Relaxed structures: Fr5Br2I3

Films of Fr5Br2I3 with (110) faces were cut to different thicknesses. Each has the bulk's composition, and bare surfaces. Indices refer to the conventional cell of the ordered crystal (C2/m). On the cubic axes of the simpler crystal in which Br and I aren't told apart, (110) is of the type {321}. The in-plane lattice was held at the bulk's, and all atoms relaxed.

The (110) surface of Fr5Br2I3 (C2/m), 5.1 Å film, relaxed in HSE06:
10
Lattice="9.5117 -0.0097 0 -3.1285 11.8899 0 0 0 17.0953" pbc="T T F"
Fr 4.933 7.787 6.829
Br 1.437 0.17 6.885
I 6.669 4.415 6.977
Fr 3.082 3.217 7.686
Fr 7.924 0.844 8.548
I 1.604 6.794 8.548
Fr 0.125 10.371 9.41
I 6.05 9.163 10.119
Br 4.899 1.528 10.211
Fr 7.786 5.791 10.267

The (110) surface of Fr5Br2I3 (C2/m), 5.1 Å film, relaxed in PBEsol:
10
Lattice="9.2936 -0.0008 0 -3.0458 11.6246 0 0 0 17.0953" pbc="T T F"
Fr 4.854 7.635 6.849
Br 1.418 0.101 6.91
I 6.54 4.304 6.994
Fr 2.994 3.15 7.656
Fr 7.743 0.833 8.548
I 1.573 6.645 8.548
Fr 0.152 10.141 9.439
I 5.899 8.986 10.101
Br 4.774 1.565 10.185
Fr 7.586 5.655 10.246

The (110) surface of Fr5Br2I3 (C2/m), 5.1 Å film, relaxed in r2SCAN:
10
Lattice="9.4785 -0.0178 0 -3.1277 11.8385 0 0 0 17.0953" pbc="T T F"
Fr 5.002 7.84 6.823
Br 1.433 0.02 6.912
I 6.648 4.379 6.893
Fr 3.02 3.193 7.56
Fr 7.895 0.834 8.548
I 1.592 6.762 8.548
Fr 0.164 10.33 9.535
Br 4.879 1.665 10.184
I 6.015 9.126 10.202
Fr 7.661 5.665 10.272

The (110) surface of Fr5Br2I3 (C2/m), 15.2 Å film, relaxed in HSE06:
30
Lattice="9.5117 -0.0097 0 -3.1285 11.8899 0 0 0 27.2396" pbc="T T F"
Fr 4.88 7.292 6.396
Br 1.396 1.274 6.791
I 6.234 4.099 7.428
Fr 0.14 10.44 7.649
I 1.681 6.966 8.291
Fr 7.974 0.989 8.68
Fr 2.958 3.273 9.324
I 6.382 9.255 9.321
Fr -1.485 5.787 10.441
Br 4.79 0.027 10.576
Fr 3.195 8.583 11.557
Br -0.026 2.529 11.662
I 4.682 5.064 12.523
Fr -1.463 11.184 12.569
Fr 6.336 1.698 13.62
I 0.016 7.648 13.62
Fr 1.495 4.112 14.671
I 4.861 10.222 14.716
Br 3.186 0.877 15.577
Fr 6.348 6.703 15.683
Br 7.882 3.37 16.663
Fr 1.516 9.508 16.799
Fr 0.202 0.133 17.915
I 3.161 6.031 17.919
Fr 4.697 2.407 18.56
I -1.649 8.33 18.949
Fr -0.109 4.856 19.591
I 3.31 11.187 19.811
Br 1.764 2.132 20.448
Fr 4.663 7.994 20.844

The (110) surface of Fr5Br2I3 (C2/m), 15.2 Å film, relaxed in PBEsol:
30
Lattice="9.2936 -0.0008 0 -3.0458 11.6246 0 0 0 27.2396" pbc="T T F"
Fr 4.765 7.195 6.517
Br 1.351 1.25 6.896
I 6.099 4.05 7.541
Fr 0.151 10.2 7.782
I 1.655 6.79 8.427
Fr 7.787 0.984 8.793
Fr 2.895 3.202 9.402
I 6.242 9.068 9.422
Fr -1.45 5.668 10.513
Br 4.678 0.045 10.651
Fr 3.13 8.406 11.607
Br -0.019 2.481 11.706
I 4.573 4.959 12.528
Fr -1.425 10.936 12.593
Fr 6.192 1.666 13.62
I 0.022 7.479 13.62
Fr 1.47 4.022 14.646
I 4.765 9.998 14.712
Br 3.11 0.852 15.534
Fr 6.208 6.551 15.632
Br 7.707 3.288 16.589
Fr 1.495 9.29 16.727
Fr 0.195 0.132 17.838
I 3.096 5.89 17.817
Fr 4.597 2.349 18.446
I -1.61 8.168 18.813
Fr -0.106 4.758 19.457
I 3.239 10.907 19.699
Br 1.74 2.084 20.344
Fr 4.573 7.762 20.722

The (110) surface of Fr5Br2I3 (C2/m), 15.2 Å film, relaxed in r2SCAN:
30
Lattice="9.4785 -0.0178 0 -3.1277 11.8385 0 0 0 27.2396" pbc="T T F"
Fr 4.868 7.273 6.352
Br 1.368 1.275 6.781
I 6.202 4.063 7.427
Fr 0.153 10.398 7.636
I 1.675 6.914 8.298
Fr 7.933 0.954 8.708
Fr 2.933 3.247 9.348
I 6.368 9.192 9.331
Fr -1.478 5.749 10.447
Br 4.768 0.031 10.591
Fr 3.175 8.55 11.554
Br -0.028 2.514 11.679
I 4.657 5.042 12.513
Fr -1.473 11.132 12.559
Fr 6.312 1.685 13.62
I 0.009 7.613 13.62
Fr 1.491 4.094 14.681
I 4.84 10.166 14.727
Br 3.174 0.874 15.561
Fr 6.322 6.659 15.686
Br 7.857 3.338 16.648
Fr 1.497 9.478 16.792
Fr 0.212 0.141 17.892
I 3.129 6.016 17.908
Fr 4.691 2.415 18.532
I -1.656 8.312 18.942
Fr -0.135 4.828 19.603
I 3.295 11.146 19.813
Br 1.778 2.113 20.459
Fr 4.629 7.935 20.888

The (110) surface of Fr5Br2I3 (C2/m), 20.3 Å film, relaxed in HSE06:
40
Lattice="9.5117 -0.0097 0 -3.1285 11.8899 0 0 0 32.3118" pbc="T T F"
Fr 4.9 7.286 6.329
Br 1.392 1.275 6.738
I 6.221 4.078 7.363
Fr 0.152 10.455 7.605
I 1.687 6.97 8.209
Fr 7.97 0.972 8.626
Fr 2.948 3.28 9.265
I 6.396 9.249 9.258
Fr -1.487 5.774 10.36
Br 4.795 0.036 10.542
Fr 3.198 8.567 11.472
Br -0.046 2.509 11.601
I 4.69 5.065 12.464
Fr -1.431 11.198 12.526
I 0.002 7.643 13.523
Fr 6.316 1.72 13.604
Fr 1.47 4.097 14.598
I 4.884 10.217 14.61
Br 3.196 0.888 15.624
Fr 6.362 6.674 15.653
Br 7.888 3.362 16.688
Fr 1.593 9.465 16.659
Fr 0.102 0.163 17.714
I 3.071 5.923 17.702
Fr 4.767 2.53 18.708
I -1.558 8.507 18.789
Fr -0.126 4.952 19.786
I 3.266 11.075 19.848
Br 1.618 1.751 20.711
Fr 4.757 7.573 20.84
Br 6.288 4.214 21.77
Fr -0.069 10.375 21.952
Fr 8.135 0.97 23.046
I 1.559 6.891 23.054
Fr 3.113 3.278 23.686
I 6.268 9.17 24.102
Fr 7.803 5.685 24.707
I 4.863 0.172 24.949
Br 0.18 2.984 25.573
Fr 3.055 8.854 25.982

The (110) surface of Fr5Br2I3 (C2/m), 20.3 Å film, relaxed in PBEsol:
40
Lattice="9.2936 -0.0008 0 -3.0458 11.6246 0 0 0 32.3118" pbc="T T F"
Fr 4.775 7.206 6.515
Br 1.354 1.256 6.898
I 6.086 4.048 7.53
Fr 0.157 10.214 7.797
I 1.648 6.79 8.401
Fr 7.781 0.981 8.783
Fr 2.89 3.211 9.405
I 6.25 9.077 9.429
Fr -1.459 5.666 10.499
Br 4.689 0.062 10.67
Fr 3.122 8.393 11.58
Br -0.047 2.468 11.698
I 4.574 4.965 12.532
Fr -1.389 10.968 12.608
I 0 7.488 13.591
Fr 6.174 1.69 13.662
Fr 1.436 4.015 14.63
I 4.792 9.988 14.649
Br 3.125 0.879 15.636
Fr 6.217 6.521 15.662
Fr 1.571 9.27 16.649
Br 7.708 3.287 16.676
Fr 0.103 0.153 17.681
I 2.995 5.803 17.663
Fr 4.659 2.476 18.65
I -1.506 8.303 18.721
Fr -0.117 4.824 19.703
I 3.214 10.826 19.78
Br 1.587 1.699 20.614
Fr 4.665 7.398 20.732
Br 6.144 4.105 21.642
Fr -0.047 10.126 21.813
Fr 7.944 0.955 22.907
I 1.538 6.714 22.883
Fr 3.052 3.185 23.529
I 6.14 9.001 23.911
Fr 7.631 5.577 24.515
I 4.748 0.119 24.781
Br 0.186 2.911 25.413
Fr 3.013 8.585 25.797

The (110) surface of Fr5Br2I3 (C2/m), 20.3 Å film, relaxed in r2SCAN:
40
Lattice="9.4785 -0.0178 0 -3.1277 11.8385 0 0 0 32.3118" pbc="T T F"
Fr 4.886 7.277 6.3
Br 1.365 1.271 6.728
I 6.18 4.044 7.362
Fr 0.166 10.412 7.601
I 1.672 6.911 8.214
Fr 7.925 0.94 8.644
Fr 2.92 3.247 9.294
I 6.384 9.193 9.286
Fr -1.489 5.732 10.371
Br 4.78 0.042 10.562
Fr 3.172 8.529 11.47
Br -0.058 2.487 11.615
I 4.654 5.037 12.461
Fr -1.432 11.153 12.528
I -0.009 7.603 13.528
Fr 6.294 1.703 13.617
Fr 1.453 4.069 14.606
I 4.869 10.153 14.613
Br 3.188 0.886 15.625
Fr 6.333 6.625 15.659
Br 7.853 3.335 16.687
Fr 1.581 9.434 16.653
Fr 0.11 0.17 17.706
I 3.044 5.906 17.699
Fr 4.747 2.518 18.695
I -1.556 8.474 18.783
Fr -0.133 4.925 19.783
I 3.259 11.023 19.851
Br 1.621 1.752 20.697
Fr 4.742 7.531 20.841
Br 6.261 4.179 21.75
Fr -0.076 10.346 21.94
Fr 8.122 0.974 23.018
I 1.53 6.867 23.026
Fr 3.116 3.281 23.668
I 6.242 9.149 24.097
Fr 7.748 5.648 24.71
I 4.862 0.177 24.95
Br 0.198 2.968 25.584
Fr 3.027 8.783 26.012
